Relaxed structures: Fm-3m Ag(111) on R-3c RhF3(0001)

6 cells of Ag(111) on 2 of RhF3(0001), with [1-21] along [11-20]; the film is strained by −3.3% and −3.3% in the plane and +2.7% along its normal. The learned potential PET-MAD placed the film on the substrate, for up to three pairs of terminations. DFT then relaxed up to 6 Å on each side of the interface, with the rest of the substrate held and the rest of the film rigid, and the same atoms of each slab alone.

The interface (Ag30F60Rh20), relaxed in r2SCAN+rVV10:
110
Lattice="-2.4186 4.189 0 -7.2556 -4.189 0 0 0 48" pbc="T T F"
F -8.455 0.056 7.322
F -5.665 0.675 7.363
Rh -6.827 -0.967 7.524
F -7.96 -2.61 7.701
F -5.062 -1.779 7.746
F -3.355 2.965 7.723
F -3.136 -0.116 7.831
Rh -4.674 -0.177 8.837
Rh -0.089 0.044 8.769
F -6.4 -2.764 9.942
F -4.05 1.367 9.931
F -1.677 2.801 9.908
F -6.401 -0.036 10.029
F -3.862 -1.394 10.131
F -1.582 -0.015 10.052
Rh -7.231 1.384 11.125
Rh -2.435 1.405 11.096
F -5.629 -1.371 12.247
F -8.091 0 12.247
F -3.254 0 12.247
F -5.629 1.371 12.247
F -0.791 1.371 12.247
F -3.21 2.818 12.247
Rh -7.256 -1.396 13.375
Rh -2.419 -1.396 13.375
F -6.42 -2.793 14.504
F -4.046 -1.422 14.504
F -6.464 0.026 14.504
F -1.627 0.026 14.504
F -4.001 1.396 14.504
F -1.627 2.767 14.504
Rh -4.837 0 15.632
Rh 0 0 15.632
F -8.047 -2.767 16.761
F -5.673 -1.396 16.761
F -8.047 -0.025 16.761
F -3.21 -0.025 16.761
F -5.629 1.422 16.761
F -3.254 2.793 16.761
Rh -4.837 -2.793 17.889
Rh -2.418 1.396 17.889
F -6.464 -2.818 19.018
F -4.046 -1.371 19.018
F -6.42 0 19.018
F -1.583 0 19.018
F -4.046 1.371 19.018
F -1.627 2.818 19.018
Rh -7.256 -1.396 20.146
Rh -2.418 -1.396 20.146
F -5.629 -1.422 21.275
F -8.047 0.026 21.275
F -3.21 0.025 21.275
F -5.673 1.396 21.275
F -0.836 1.396 21.275
F -3.21 2.767 21.275
Rh -4.837 0 22.403
Rh 0 0 22.403
F -6.472 -2.773 23.538
F -8.85 -1.399 23.541
F -4.003 -1.392 23.529
F -6.464 -0.024 23.524
F -1.618 -0.019 23.545
F -4.031 1.413 23.532
Rh -7.254 1.396 24.649
Rh -2.416 1.395 24.681
F -5.609 1.379 25.747
F -5.633 -1.379 25.776
F -8.088 0.004 25.771
F -3.237 -0.005 25.822
F -0.817 1.376 25.846
F -3.202 2.808 25.822
Rh -7.247 -1.371 26.925
Rh -4.839 2.765 26.94
F -6.46 0.029 28.042
F -3.996 -1.497 28.085
F -4.006 1.405 28.09
F -6.529 -2.683 28.181
F -8.766 -1.265 28.178
F -1.654 -0.168 28.231
Rh -4.827 -0.066 29.372
Ag -0.975 1.434 29.848
Ag -8.066 0.217 29.989
Ag -3.463 2.786 30.161
Ag -5.965 1.754 30.992
Ag -6.165 -1.433 31.144
Ag -3.047 0.301 31.204
Ag -0.205 0.283 32.344
Ag -5.027 0.206 33.275
Ag -5.084 -2.607 33.409
Ag -7.533 -1.156 33.433
Ag -2.544 -1.168 33.433
Ag -2.569 1.705 33.424
Ag -6.642 -2.566 35.763
Ag -4.223 -1.169 35.763
Ag -6.642 0.227 35.763
Ag -1.805 0.227 35.763
Ag -4.223 1.624 35.763
Ag -1.805 3.02 35.763
Ag -5.837 -1.166 38.172
Ag -8.256 0.23 38.172
Ag -3.419 0.23 38.172
Ag -5.837 1.627 38.172
Ag -1 1.627 38.172
Ag -3.419 3.023 38.172
Ag -5.031 -2.563 40.608
Ag -7.449 -1.167 40.608
Ag -2.612 -1.167 40.608
Ag -5.031 0.229 40.608
Ag -0.194 0.229 40.608
Ag -2.612 1.626 40.608

The strained slab of Fm-3m Ag(111) alone (Ag30), relaxed in r2SCAN+rVV10:
30
Lattice="-2.4186 4.189 0 -7.2556 -4.189 0 0 0 23.04" pbc="T T F"
Ag -5.853 -1.131 6.705
Ag -8.272 0.265 6.705
Ag -3.435 0.265 6.705
Ag -5.853 1.661 6.705
Ag -1.016 1.661 6.705
Ag -3.435 3.058 6.705
Ag -5.041 -2.536 9.113
Ag -7.46 -1.14 9.113
Ag -2.623 -1.14 9.113
Ag -5.041 0.256 9.113
Ag -0.204 0.256 9.113
Ag -2.623 1.653 9.113
Ag -6.642 -2.557 11.52
Ag -4.224 -1.16 11.52
Ag -6.642 0.236 11.52
Ag -1.805 0.236 11.52
Ag -4.224 1.632 11.52
Ag -1.805 3.029 11.52
Ag -5.838 -1.157 13.928
Ag -8.256 0.239 13.928
Ag -3.419 0.239 13.928
Ag -5.838 1.636 13.928
Ag -1.001 1.636 13.928
Ag -3.419 3.032 13.928
Ag -5.031 -2.555 16.364
Ag -7.45 -1.158 16.364
Ag -2.613 -1.158 16.364
Ag -5.031 0.238 16.364
Ag -0.194 0.238 16.364
Ag -2.613 1.634 16.364
